Relaxed structures from a DFT study of a Si dangling bond (backed by three N) near the interface of SiO2 on Si3N4 (model 2)

They can include metastable forms and reference structures, such as a clean host or a free molecule. Learned potentials proposed many of the starting structures, and made any amorphous part.

A periodic cell (H33N162O144Si188, charge +1), relaxed in HSE06:
527
Lattice="11.3 11.3 0 -11.3 11.3 0 -0.2279 0.9257 25.4412" pbc="T T T"
O -1.437 2.14 0.102
O 3.114 3.407 0.145
O -0.821 9.261 0.111
Si -9.768 11.963 0.136
Si 1.512 11.958 0.14
O -1.456 13.438 0.091
O 3.105 14.684 0.133
O -0.803 20.574 0.119
H -4.965 16.318 0.31
H -4.989 5.019 0.361
H -8.856 9.193 0.685
H 2.418 9.17 0.684
N -4.064 16.484 0.74
N -4.072 5.175 0.758
O -0.625 6.55 0.828
O -0.634 17.832 0.819
N 2.091 5.827 0.869
H -3.681 8.987 0.925
H 7.585 9.008 0.886
Si -2.574 12.559 0.877
Si 8.708 12.593 0.891
N 2.082 17.112 0.865
O -8.364 12.24 0.957
O 2.9 12.227 0.977
H 2.621 6.641 1.154
N -4.332 8.285 1.232
N 6.963 8.293 1.221
N -10.952 11.467 1.245
N 0.311 11.459 1.234
H 2.616 17.923 1.153
Si 0.22 9.706 1.284
N -3.989 13.649 1.328
Si 0.246 21.016 1.286
N 7.34 13.647 1.351
N 1.821 9.105 1.499
Si -8.227 13.77 1.466
Si 3.088 13.766 1.474
N 1.845 20.407 1.497
N -1.719 4.228 1.556
N -1.701 15.509 1.55
Si -4.003 17.936 1.642
Si -4.002 6.619 1.662
Si -3.421 3.953 1.792
Si -3.385 15.294 1.769
H 5.663 11.735 1.903
N 1.587 3.003 2.231
Si 1.725 4.823 2.211
Si -1.122 5.741 2.166
N 1.565 14.291 2.216
Si 1.722 16.102 2.206
Si -1.107 17.034 2.168
Si 6.009 13.082 2.394
N -5.459 6.663 2.524
N 5.846 6.662 2.507
Si 5.856 8.353 2.538
N -2.099 12.148 2.494
N 9.214 12.145 2.5
Si -5.208 13.474 2.501
N -6.804 14.049 2.485
N 4.482 14.019 2.486
Si -5.429 8.348 2.554
N -2.577 6.504 2.748
N -2.588 17.772 2.729
N -0.516 9.776 2.818
Si -0.499 11.492 2.763
Si 10.797 11.501 2.757
N -0.484 21.081 2.823
N 4.298 8.903 2.925
N 0.361 5.545 3.038
N -6.973 8.942 2.951
Si -8.619 9.307 3.013
Si 2.662 9.315 3.008
N 0.359 16.837 3.04
H 5.341 6.03 3.095
H 5.339 17.321 3.103
H -1.171 9.13 3.227
H 2.772 11.67 3.248
H -1.16 20.447 3.214
N -3.815 4.255 3.487
N -3.85 15.527 3.473
N 2.756 4.893 3.583
H -9.184 11.523 3.571
N 2.75 16.171 3.574
N -8.484 10.851 3.834
N 2.801 10.853 3.83
Si 1.101 2.463 3.899
Si 1.098 13.744 3.886
Si 3.787 14.809 3.932
Si -2.824 12.518 4.005
Si 8.454 12.533 3.999
N -4.52 13.026 3.975
N 6.789 13.037 3.967
Si -7.534 14.842 3.981
N 0.291 0.939 4.101
N -4.825 8.926 4.113
N 6.449 8.928 4.099
N 0.247 12.246 4.109
N 1.953 19.527 4.147
Si -3.137 5.667 4.169
N 1.943 8.292 4.191
Si -3.161 16.97 4.16
H 0.986 19.812 4.279
H 0.99 8.61 4.351
Si 1.195 5.084 4.492
Si 1.213 16.363 4.487
Si -6.483 8.794 4.624
Si 4.79 8.797 4.606
N -8.642 13.716 4.611
N 2.652 13.7 4.596
Si 6.707 14.632 4.72
Si -4.569 14.646 4.791
N 0.336 3.637 4.906
N 0.328 14.927 4.898
N -2.118 2.437 5.051
N -2.166 13.751 5.056
N -6.24 15.056 5.082
N 5.047 15.053 5.061
N -1.733 5.459 5.198
N -4.281 6.416 5.229
N -7.05 7.21 5.193
N 4.236 7.208 5.189
N -2.475 11.269 5.187
N 8.846 11.264 5.176
N -1.763 16.746 5.186
N -4.303 17.72 5.204
Si -3.987 8.119 5.344
Si 7.298 8.127 5.327
Si 2.577 7.426 5.505
N -2.307 8.239 5.534
Si -7.955 11.133 5.464
Si 3.326 11.134 5.465
Si 2.584 18.704 5.487
N -2.318 19.533 5.513
Si -1.24 3.836 5.622
Si -1.236 15.137 5.619
N 1.748 5.918 5.807
Si -10.896 11.564 5.785
Si 0.403 11.574 5.775
N 1.759 17.197 5.804
N -7.037 9.788 5.868
N 4.233 9.775 5.868
Si 9.445 9.841 5.949
N -0.114 9.908 5.925
N -0.112 21.199 5.917
Si -1.854 9.845 5.962
Si 5.523 6.707 6.145
Si -5.768 6.701 6.152
N -7.033 12.41 6.225
N 4.259 12.401 6.212
Si 2.83 13.328 6.248
N -9.336 11.8 6.331
N 1.954 11.804 6.345
Si -2.114 12.566 6.306
Si 9.201 12.559 6.292
Si -8.467 13.325 6.262
N -3.94 15.116 6.309
N 7.354 15.095 6.265
Si -1.743 6.778 6.383
Si -1.753 18.077 6.367
N -5.057 8.223 6.712
N 6.237 8.223 6.702
Si -6.448 15.16 6.848
Si 4.859 15.153 6.818
N -0.54 1.157 6.921
N -0.549 12.476 6.908
N 2.051 19.324 7.042
N 2.05 8.033 7.061
Si 0.503 8.804 7.141
N -0.295 18.496 7.129
Si 0.505 20.093 7.125
N -0.294 7.211 7.157
Si -5.97 9.58 7.239
Si 5.317 9.576 7.231
N -8.117 14.777 7.166
N 3.185 14.773 7.156
Si 1.256 6.46 7.331
N -5.846 16.765 7.309
N 5.46 16.752 7.299
Si 1.26 17.751 7.318
N -1.14 3.803 7.422
Si -4.094 5.171 7.356
N -1.148 15.11 7.42
Si -4.106 16.49 7.404
N 8.783 10.034 7.515
N -2.508 10.056 7.527
N -5.163 11.067 7.506
N 6.129 11.059 7.491
N 8.197 12.737 7.642
N -2.724 6.168 7.651
Si -6.273 12.366 7.74
Si 5.023 12.362 7.724
N -3.107 12.752 7.662
Si 7.295 14.147 7.736
N -2.726 17.479 7.652
N 5.625 13.944 7.818
N -5.673 13.954 7.841
Si -4.003 14.161 7.779
Si -0.473 2.368 8.139
Si -3.609 11.171 8.15
Si 7.687 11.162 8.13
Si -0.472 13.675 8.138
H -2.115 9.446 8.233
H -2.175 20.685 8.212
N 1.127 2.639 8.624
Si 2.353 3.797 8.619
Si -2.033 4.832 8.578
N 0.086 9.509 8.608
H -0.073 10.506 8.6
N 1.124 13.947 8.622
Si 2.361 15.096 8.609
Si -2.024 16.146 8.582
N 0.094 20.798 8.595
H -0.13 21.782 8.567
N -3.601 4.14 8.747
N 1.814 5.481 8.668
N -6.668 9.362 8.745
N 4.631 9.356 8.743
N 1.816 16.78 8.662
N -3.599 15.461 8.781
H -7.136 8.47 8.953
H 4.161 8.466 8.954
N -7.035 12.099 9.295
N 4.265 12.095 9.286
H -3.581 11.011 9.572
H 7.707 11.001 9.555
N -0.933 1.908 9.826
N -0.934 13.211 9.824
N -1.216 5.243 10.02
Si -6.798 10.522 9.968
Si 4.502 10.521 9.962
N -1.203 16.551 10.02
Si 2.205 6.404 10.064
N 3.694 7.269 10.056
N -8.086 14.723 10.135
N 3.215 14.72 10.128
Si 2.208 17.704 10.056
N 3.695 18.572 10.05
Si 0.726 2.161 10.241
Si 0.018 8.819 10.163
Si 0.727 13.465 10.238
Si 0.021 20.12 10.154
H 4.567 6.828 10.308
H 4.569 18.13 10.298
N 1.36 7.834 10.413
N 1.361 19.133 10.408
Si -7.732 13.069 10.528
Si 3.569 13.066 10.519
N -1.544 8.113 10.602
H -4.233 8.418 10.594
H 7.069 8.414 10.591
N -1.542 19.415 10.6
N -9.351 12.447 10.799
N 1.948 12.445 10.792
N -8.219 10.069 10.93
N 3.081 10.07 10.928
Si -1.665 6.508 11.069
Si 2.893 8.4 11.108
N 0.229 10.178 11.147
Si -1.658 17.812 11.073
Si 2.892 19.699 11.105
N 0.229 21.479 11.14
N 0.716 3.525 11.243
N -5.539 10.717 11.159
N 5.76 10.714 11.154
N -3.445 12.87 11.239
N 7.855 12.868 11.236
N 0.718 14.823 11.246
Si -3.03 8.66 11.387
N -2.696 10.334 11.439
N 8.604 10.334 11.434
Si -1.788 13.287 11.377
Si 9.51 13.285 11.377
H -4.048 13.667 11.407
H 7.25 13.666 11.39
Si -3.029 19.962 11.383
Si 2.295 3.978 11.518
Si -0.596 4.506 11.511
Si -9.585 10.956 11.549
Si 1.715 10.958 11.549
Si 2.299 15.277 11.512
Si -0.59 15.808 11.514
N 2.255 5.624 11.59
O -3.242 6.32 11.61
N 2.258 16.923 11.582
O -3.236 17.617 11.608
Si -4.008 11.352 11.747
Si 7.29 11.351 11.742
Si -1.153 10.633 12.014
Si -1.152 21.932 12.009
N -6.885 12.912 12.106
N 4.414 12.908 12.1
N -1.771 3.498 12.19
N -1.771 14.802 12.188
N -0.577 6.036 12.342
N -0.573 17.337 12.346
O 4.647 5.371 12.413
N -0.846 12.28 12.411
N 10.455 12.278 12.409
O 4.647 16.673 12.413
Si -6.193 11.372 12.597
Si 5.105 11.369 12.593
N 3.25 7.872 12.69
N 3.246 19.171 12.688
Si 3.271 6.192 12.839
Si 3.269 17.491 12.835
O -4.249 15.241 12.94
O 7.052 15.243 12.939
O 2.683 3.39 12.96
O 2.687 14.691 12.954
N -3.125 8.253 13.102
N -3.124 19.552 13.098
Si -3.486 6.581 13.262
N -9.739 11.208 13.291
N 1.562 11.213 13.291
Si -3.485 17.88 13.259
H -7.701 8.518 13.374
H 3.601 8.52 13.377
N -4.662 11.402 13.388
N 6.637 11.4 13.383
Si -5.557 16.06 13.427
Si 5.743 16.061 13.426
Si -2.717 3.901 13.541
O -7.228 10.516 13.474
O 4.071 10.515 13.472
Si -7.372 13.844 13.498
Si 3.931 13.843 13.493
Si -2.716 15.201 13.541
N -0.993 21.443 13.648
N -0.994 10.147 13.653
Si -0.046 11.574 13.812
Si -0.048 22.87 13.81
O -4.921 6.186 13.941
O -4.92 17.486 13.938
N -2.419 5.501 14.117
Si -0.886 6.285 14.058
N -2.42 16.801 14.117
Si -0.887 17.585 14.062
O -6.345 14.881 14.231
O 4.956 14.88 14.228
Si -2.115 9.053 14.268
Si -8.396 11.28 14.309
Si 2.906 11.282 14.308
Si -2.116 20.352 14.265
O 2.896 5.771 14.357
O 2.891 17.069 14.352
O -7.844 12.784 14.611
O 3.459 12.785 14.608
O -1.205 7.758 14.721
O -2.532 14.113 14.732
O 8.768 14.112 14.732
O -1.208 19.057 14.723
O 0.33 5.705 14.942
O 0.327 17.003 14.948
Si -4.365 11.006 15.04
Si 6.934 11.005 15.037
O -3.123 9.932 15.237
O 8.177 9.931 15.234
O 0.065 0.888 15.268
O 0.067 12.192 15.269
Si 1.824 5.569 15.548
Si 1.824 16.867 15.548
O -5.682 10.325 15.712
O 5.618 10.323 15.709
O -8.407 10.543 15.737
O 2.893 10.544 15.736
O -4.141 12.396 15.879
O 7.159 12.394 15.876
O 1.884 4.076 16.17
Si -3.014 13.519 16.171
Si 8.286 13.517 16.17
O 1.885 15.374 16.171
Si -7.04 10.151 16.554
Si 4.26 10.151 16.552
O 2.187 6.668 16.678
O 2.189 17.968 16.675
Si -0.327 0.876 16.843
Si -0.327 12.176 16.843
O -7.249 8.605 16.937
O 4.05 8.605 16.934
O -1.865 12.656 16.935
O 9.435 12.654 16.935
O -3.475 14.817 17.057
O 7.824 14.814 17.057
O -8.247 13.354 17.346
Si 1.793 3.048 17.409
O -2.292 5.965 17.418
O 3.051 13.35 17.351
Si 1.793 14.346 17.411
O -2.295 17.27 17.419
O 0.492 2.102 17.471
O -0.636 8.088 17.542
O 0.049 10.714 17.478
O 0.491 13.402 17.474
O -0.636 19.391 17.542
O 0.052 22.014 17.479
Si 2.96 7.675 17.681
Si 2.961 18.973 17.681
Si -3.404 4.879 17.949
O -6.966 11.083 17.866
O 4.334 11.08 17.866
Si -3.406 16.183 17.948
O -4.894 5.551 18.069
O -4.897 16.853 18.068
Si 0.243 9.273 18.243
Si 0.245 20.574 18.243
Si -1.203 6.774 18.32
O 1.793 8.682 18.313
Si -1.205 18.078 18.32
O 1.794 19.98 18.313
Si 3.769 12.449 18.471
Si -7.532 12.453 18.468
O 3.942 6.774 18.654
O 3.943 18.07 18.652
O 1.782 3.879 18.786
O 0.081 5.881 18.775
O 1.779 15.178 18.787
O 0.078 17.18 18.771
O -6.331 13.358 19.056
O 4.97 13.355 19.056
Si -6.046 17.243 19.174
Si 5.255 17.239 19.173
O -2.821 4.548 19.418
O -2.826 15.853 19.418
Si 0.828 4.783 19.713
O -1.911 7.31 19.683
O -0.442 9.476 19.725
O -8.576 12.123 19.681
O 2.728 12.116 19.686
Si 0.827 16.086 19.712
O -1.91 18.614 19.685
O -0.439 20.777 19.725
O -6.606 15.866 19.824
O 4.694 15.861 19.821
O -2.528 13.414 20.114
O 8.774 13.41 20.118
O -0.378 3.864 20.333
Si -6.349 14.367 20.319
Si 4.955 14.363 20.32
O -0.382 15.17 20.335
Si -1.981 3.637 20.441
O -5.293 6.731 20.382
Si -1.983 14.941 20.438
O -5.29 18.033 20.383
Si -1.43 8.528 20.628
Si -1.425 19.831 20.63
O 1.876 5.433 20.77
O -4.861 11.758 20.789
O 6.438 11.757 20.795
O 1.873 16.739 20.765
Si -3.823 12.989 20.992
Si 7.479 12.986 21
O -4.876 14.247 21.005
O 6.427 14.246 21.003
O -2.771 9.195 21.257
Si 2.949 12.447 21.259
Si -8.356 12.451 21.254
O -7.562 13.889 21.316
O 3.741 13.885 21.316
O -2.763 20.497 21.265
O -0.516 19.271 21.848
O -2.407 4.01 21.947
O -0.524 7.972 21.851
O -7.323 11.35 21.868
O 3.98 11.347 21.878
O -2.414 15.31 21.946
Si -5.393 6.503 21.99
O -9.771 12.406 22.049
Si -5.393 17.812 21.991
Si 2.659 6.044 22.069
Si -5.737 11.324 22.12
Si 5.568 11.327 22.132
O 1.531 12.405 22.053
Si 2.66 17.336 22.069
O 4.282 6.266 22.208
O 2.099 7.553 22.169
O 4.283 17.553 22.207
O 2.105 18.848 22.18
O -5.199 9.861 22.406
O 6.109 9.863 22.419
O -3.137 12.625 22.426
O 8.164 12.62 22.432
Si -3.782 9.107 22.537
Si 7.528 9.113 22.547
O 1.111 9.926 22.571
O -4.681 16.507 22.605
O 6.63 16.504 22.597
O 1.121 21.225 22.574
O -4.427 7.624 22.709
Si 0.81 8.355 22.671
O -4.419 18.925 22.713
Si 0.816 19.655 22.673
Si -10.504 11.401 23.113
Si 0.792 11.402 23.112
Si -3.384 4.433 23.165
Si -3.393 15.731 23.159
O 2.146 16.352 23.248
O 2.151 5.069 23.259
O -0.82 11.545 23.371
O -5.429 12.244 23.448
O -0.812 22.846 23.375
O 5.875 12.247 23.455
O -2.922 9.819 23.749
O 8.391 9.817 23.761
Si -3.97 12.877 23.789
Si 7.337 12.879 23.8
O -4.056 14.472 23.957
O 7.25 14.474 23.951
O -2.409 5.188 24.213
O 0.581 7.981 24.212
O -2.422 16.484 24.215
O 0.576 19.282 24.213
Si -1.947 10.951 24.427
Si 9.358 10.964 24.439
O 1.059 2.848 24.569
Si 1.568 4.397 24.593
O -9.789 11.624 24.565
O 1.495 11.618 24.57
O 1.036 14.137 24.564
Si 1.568 15.68 24.584
N 0.153 5.267 25.091
N -3.064 12.198 25.114
N 8.249 12.205 25.119
N 0.151 16.56 25.069
Si -1.441 4.669 25.425
Si 0.424 6.951 25.412
Si -1.431 15.964 25.406
Si 0.424 18.243 25.404
